Relaxed surfaces of SiNi12 (Im-3)

Miller indices refer to the conventional cell with roughly a = 6.6 Å. A slab's termination, or an adsorbate's site, needn't be the most stable one. Unless it was free, the lattice is the bulk crystal's, which may come from another functional.

A (310) slab (60 Ni and 5 Si atoms, net moment 37.3 μB), relaxed in r2SCAN:
65
Lattice="6.5506 0 0 -3.2753 10.3575 0 0 0 23.2751" pbc="T T F"
Ni 0 0.36 7.196
Ni -1.206 7.175 7.244
Ni 1.206 7.175 7.244
Ni 3.275 3.648 7.34
Si 3.275 8.34 7.421
Ni 2.091 1.479 7.461
Ni 4.46 1.479 7.461
Ni 0 2.668 7.732
Ni -1.212 4.798 7.689
Ni 1.212 4.798 7.689
Ni -1.244 9.499 7.826
Ni 1.244 9.499 7.826
Ni 3.275 6.041 7.913
Ni 0 6.471 9.14
Ni 2.035 3.012 9.232
Ni 4.516 3.012 9.232
Ni 3.275 9.82 9.309
Ni -2.074 7.677 9.411
Ni 2.074 7.677 9.411
Si 0 4.154 9.603
Ni 2.056 0.634 9.706
Ni 4.494 0.634 9.706
Ni 0 8.826 9.815
Ni 2.043 5.317 9.919
Ni 4.507 5.317 9.919
Ni 0 1.844 10.037
Ni 3.275 2.311 11.164
Ni -2.04 9.206 11.269
Ni 2.04 9.206 11.269
Ni 0 5.674 11.401
Ni 1.212 3.507 11.517
Ni 5.338 3.507 11.517
Si 3.275 0 11.638
Ni -2.063 6.85 11.758
Ni 2.063 6.85 11.758
Ni 3.275 4.684 11.874
Ni 1.236 1.151 12.006
Ni 5.315 1.151 12.006
Ni 0 8.047 12.111
Ni 3.275 8.513 13.238
Ni -1.232 5.04 13.356
Ni 1.232 5.04 13.356
Ni 3.275 1.531 13.46
Ni -1.219 9.724 13.569
Ni 1.219 9.724 13.569
Si 3.275 6.204 13.672
Ni 1.202 2.681 13.864
Ni 5.349 2.681 13.864
Ni 0 0.537 13.967
Ni -1.241 7.345 14.043
Ni 1.241 7.345 14.043
Ni 3.275 3.887 14.135
Ni 2.031 0.858 15.449
Ni 4.52 0.858 15.449
Ni 0 4.317 15.363
Ni 3.275 7.689 15.544
Ni 2.064 5.56 15.586
Ni 4.487 5.56 15.586
Ni -1.184 8.878 15.814
Ni 1.184 8.878 15.814
Si 0 2.018 15.854
Ni 0 6.709 15.935
Ni 2.069 3.182 16.031
Ni 4.482 3.182 16.031
Ni 3.275 9.998 16.079

A (110) slab (36 Ni and 3 Si atoms, net moment 22.3 μB), relaxed in r2SCAN:
39
Lattice="5.673 0 0 -1.891 5.3486 0 0 0 27.9169" pbc="T T F"
Ni 5.146 0.373 7.191
Ni 0.049 2.504 7.98
Ni 1.438 4.467 7.98
Ni 1.42 0.501 8.457
Ni 3.783 3.843 8.457
Ni 3.726 1.377 8.736
Si 1.921 2.653 9.284
Ni 0.012 4.003 9.952
Ni 0.026 1.495 10.175
Ni 2.381 4.826 10.175
Ni 2.372 0.851 10.771
Ni 3.77 2.828 10.771
Ni 1.43 3 11.603
Ni -1.425 5.019 11.673
Ni -0.47 1.819 12.514
Ni 1.91 5.185 12.514
Ni 1.88 1.168 13.111
Ni 3.307 3.187 13.111
Ni -0.018 4.024 13.367
Si 0 0 13.958
Ni 3.8 1.324 14.55
Ni 0.475 2.162 14.806
Ni 1.902 4.18 14.806
Ni 1.872 0.163 15.403
Ni 4.252 3.529 15.403
Ni 5.207 0.33 16.244
Ni 2.352 2.348 16.313
Ni 0.012 2.52 17.146
Ni 1.41 4.497 17.146
Ni 1.401 0.523 17.742
Ni 3.756 3.854 17.742
Ni 3.77 1.346 17.965
Si 1.861 2.695 18.633
Ni 0.056 3.972 19.181
Ni -0.001 1.506 19.46
Ni 2.362 4.847 19.46
Ni 2.344 0.881 19.936
Ni 3.733 2.845 19.936
Ni -1.364 4.976 20.726

A (100) slab (48 Ni and 4 Si atoms, net moment 30.1 μB), relaxed in r2SCAN with the first 17 atoms held:
52
Lattice="6.5506 0 0 0 6.5506 0 0 0 25.8708" pbc="T T F"
Ni 0 1.21 11.505
Ni 1.239 3.275 11.476
Ni 5.311 3.275 11.476
Ni 0 5.34 11.505
Ni 2.036 0 12.33
Ni 4.515 0 12.33
Ni 3.275 2.065 12.301
Ni 3.275 4.486 12.301
Si 0 0 13.541
Ni 1.21 2.036 13.541
Ni 5.34 2.036 13.541
Ni 1.21 4.515 13.541
Ni 5.34 4.515 13.541
Ni 2.036 0 14.751
Ni 4.515 0 14.751
Ni 3.275 2.065 14.78
Ni 3.275 4.486 14.78
Si 0 0 6.981
Ni 1.182 2.043 7.073
Ni 5.369 2.043 7.073
Ni 1.182 4.508 7.073
Ni 5.369 4.508 7.073
Ni 2.039 0 8.135
Ni 4.511 0 8.135
Ni 3.275 2.07 8.237
Ni 3.275 4.481 8.237
Ni 0 1.208 9.028
Ni 0 5.342 9.028
Ni 1.247 3.275 9.081
Ni 5.304 3.275 9.081
Ni 2.067 1.229 10.252
Ni 4.484 1.229 10.252
Si 3.275 3.275 10.279
Ni 2.067 5.322 10.252
Ni 4.484 5.322 10.252
Ni 0 1.209 15.57
Ni 1.239 3.275 15.632
Ni 5.312 3.275 15.632
Ni 0 5.341 15.57
Ni 2.048 1.245 16.806
Ni 4.503 1.245 16.806
Si 3.275 3.275 16.785
Ni 2.048 5.306 16.806
Ni 4.503 5.306 16.806
Ni 0 1.207 18.043
Ni 0 5.344 18.043
Ni 1.214 3.275 18.078
Ni 5.336 3.275 18.078
Ni 3.275 2.068 18.736
Ni 3.275 4.483 18.736
Ni 2.045 0 18.786
Ni 4.506 0 18.786

A (111) slab (72 Ni and 6 Si atoms, net moment 45.6 μB), relaxed in r2SCAN:
78
Lattice="9.264 0 0 4.632 8.0229 0 0 0 24.3881" pbc="T T F"
Ni 10.092 3.206 7.123
Ni 6.994 5.703 7.123
Ni 10.706 7.137 7.123
Si 9.264 5.349 7.384
Ni 8.702 1.286 7.525
Ni 5.311 1.409 7.481
Ni 3.196 2.719 7.481
Ni 5.388 3.895 7.481
Ni 13.064 6.893 7.525
Ni 6.027 7.867 7.525
Ni 7.759 3.508 7.826
Ni 11.61 4.965 7.826
Ni 8.423 7.572 7.826
Ni 6.973 0.377 8.907
Ni 1.472 1.796 8.907
Ni 5.451 5.85 8.907
Ni 3.819 1.467 9.346
Ni 6.084 2.574 9.346
Ni 3.993 3.982 9.346
Ni 9.887 4.05 9.319
Ni 7.828 5.458 9.319
Ni 10.077 6.537 9.319
Si 0 0 9.389
Ni 8.437 2.2 9.797
Ni 12.404 6.207 9.797
Ni 6.951 7.639 9.797
Ni 5.494 0.519 10.799
Ni 2.335 3.006 10.799
Ni 6.068 4.498 10.799
Ni 7.828 0.163 11.232
Ni 0.859 1.162 11.232
Si 4.632 2.674 11.246
Ni 5.209 6.698 11.232
Ni 8.428 4.18 11.25
Ni 10.694 5.209 11.25
Ni 8.67 6.657 11.25
Ni 3.191 0.852 11.699
Ni 6.93 2.337 11.699
Ni 3.775 4.833 11.699
Ni 10.121 3.19 12.689
Ni 6.966 5.685 12.689
Ni 10.705 7.17 12.689
Ni 5.226 1.366 13.138
Ni 3.202 2.814 13.138
Ni 5.468 3.843 13.138
Si 9.264 5.349 13.142
Ni 8.687 1.325 13.156
Ni 13.037 6.861 13.156
Ni 6.068 7.86 13.156
Ni 7.828 3.525 13.589
Ni 11.561 5.017 13.589
Ni 8.402 7.504 13.589
Ni 6.945 0.384 14.592
Ni 1.492 1.816 14.592
Ni 5.459 5.823 14.592
Si 0 0 14.999
Ni 9.903 4.041 15.042
Ni 7.812 5.449 15.042
Ni 10.077 6.556 15.042
Ni 3.819 1.486 15.07
Ni 6.068 2.564 15.07
Ni 4.009 3.972 15.07
Ni 8.445 2.173 15.482
Ni 12.424 6.227 15.482
Ni 6.923 7.646 15.482
Ni 5.473 0.451 16.562
Ni 2.286 3.058 16.562
Ni 6.137 4.514 16.562
Ni 7.869 0.156 16.863
Ni 0.832 1.13 16.863
Ni 8.508 4.128 16.907
Ni 10.7 5.304 16.907
Ni 8.585 6.614 16.907
Ni 5.194 6.737 16.863
Si 4.632 2.674 17.004
Ni 3.19 0.886 17.265
Ni 6.902 2.32 17.265
Ni 3.804 4.817 17.265

A (211) slab (48 Ni and 4 Si atoms, net moment 30.2 μB), relaxed in r2SCAN:
52
Lattice="5.673 0 0 0 9.264 0 0 0 24.6535" pbc="T T F"
Ni 0.033 0.623 7.176
Ni 1.903 8.414 7.301
Ni 1.426 6.087 7.611
Ni 2.489 3.911 7.912
Ni 4.234 2.282 8.048
Ni 1.973 1.539 8.142
Si 3.78 9.261 8.234
Ni 5.584 7.814 8.425
Ni 3.334 6.942 8.642
Ni 5.203 5.459 8.839
Ni 0.536 3.242 9.07
Ni 0.014 0.868 9.503
Ni 1.894 8.677 9.636
Ni 1.904 5.245 9.729
Ni 3.842 3.774 9.855
Ni 3.304 1.429 10.132
Ni 4.235 8.427 10.442
Ni 0.452 6.933 10.618
Ni 3.814 6.093 10.868
Si 0.013 4.632 10.995
Ni 1.87 3.186 11.135
Ni 5.203 2.339 11.316
Ni 1.427 0.857 11.512
Ni 2.348 7.826 11.833
Ni 1.873 5.494 12.19
Ni 3.767 0.581 12.33
Ni 3.797 4.051 12.323
Ni 0.018 8.402 12.463
Ni 5.216 6.07 12.821
Ni 0.464 3.775 13.141
Ni 2.361 2.293 13.337
Ni 0.021 1.446 13.519
Si 1.878 0 13.659
Ni 3.75 7.803 13.785
Ni 1.439 6.963 14.036
Ni 3.329 5.469 14.211
Ni 4.26 3.203 14.521
Ni 3.722 0.858 14.799
Ni 5.66 8.651 14.924
Ni 5.67 5.219 15.018
Ni 1.877 3.764 15.151
Ni 1.355 1.39 15.583
Ni 2.361 8.437 15.814
Ni 4.23 6.954 16.012
Ni 1.98 6.082 16.228
Si 3.784 4.635 16.419
Ni 5.591 3.093 16.512
Ni 3.33 2.35 16.605
Ni 5.075 0.721 16.742
Ni 0.465 7.809 17.042
Ni 5.661 5.482 17.352
Ni 1.858 4.009 17.477

A (321) slab (72 Ni and 6 Si atoms, net moment 45.8 μB), relaxed in r2SCAN:
78
Lattice="5.673 0 0 -1.891 14.151 0 0 0 23.8528" pbc="T T F"
Ni 1.955 13.253 7.133
Ni 1.982 0.529 7.274
Ni 2.285 2.94 7.329
Ni 1.434 5.27 7.427
Ni 1.725 7.683 7.485
Si -0.075 9.121 7.533
Ni -0.56 6.763 7.552
Ni 3.787 10.601 7.709
Ni 0.454 11.421 7.666
Ni 5.238 1.041 7.836
Ni -1.394 12.939 7.782
Ni 0.03 3.384 8.019
Ni 3.761 4.804 8.056
Ni 3.729 8.336 8.667
Ni 1.819 9.734 8.821
Ni 2.408 12.033 9.038
Ni 3.362 0.222 9.123
Ni 1.415 1.698 9.234
Ni 3.783 2.576 9.165
Si 1.902 4.025 9.33
Ni 0.01 5.469 9.414
Ni 2.394 6.359 9.352
Ni 0.445 7.841 9.486
Ni -0.515 10.187 9.594
Ni 0.042 12.523 9.761
Ni 3.774 13.975 9.868
Ni 0.015 3.21 10.493
Ni 3.763 4.669 10.579
Ni 4.233 7.043 10.692
Ni 3.288 9.358 10.81
Ni 1.398 10.828 10.944
Ni 3.779 11.719 10.982
Si 1.906 13.136 11.101
Ni 1.925 0.416 11.216
Ni 4.26 1.304 11.182
Ni 2.378 2.792 11.274
Ni 1.418 5.116 11.346
Ni 1.896 7.462 11.452
Ni -0.031 8.921 11.577
Ni 0.031 12.306 12.276
Ni 3.778 13.765 12.401
Ni 0.473 1.959 12.507
Ni -0.487 4.284 12.578
Ni -0.034 6.659 12.636
Ni 3.304 5.771 12.671
Si 3.767 8.091 12.752
Ni 1.894 9.507 12.871
Ni 4.275 10.398 12.909
Ni 2.385 11.868 13.043
Ni 3.331 0.032 13.161
Ni 3.802 2.407 13.273
Ni 1.876 3.865 13.36
Ni 1.899 7.252 13.985
Ni -0.042 8.704 14.092
Ni 0.515 11.039 14.259
Ni 1.881 1.606 14.439
Ni -0.445 13.385 14.367
Ni 5.17 0.716 14.501
Si -0.011 3.051 14.523
Ni 0.476 5.377 14.618
Ni 3.781 4.499 14.688
Ni 4.202 6.853 14.73
Ni 3.265 9.194 14.814
Ni 3.854 11.493 15.031
Ni 1.944 12.89 15.186
Ni 3.804 2.272 15.797
Ni 1.861 3.691 15.833
Ni 2.326 6.034 16.017
Ni 1.394 8.287 16.071
Ni 1.886 10.625 16.144
Ni -0.454 9.805 16.187
Ni 2.451 0.312 16.301
Si 0.075 12.105 16.319
Ni 0.457 1.805 16.426
Ni -1.725 13.543 16.368
Ni -0.394 4.135 16.524
Ni -0.091 6.546 16.579
Ni 3.718 7.973 16.72
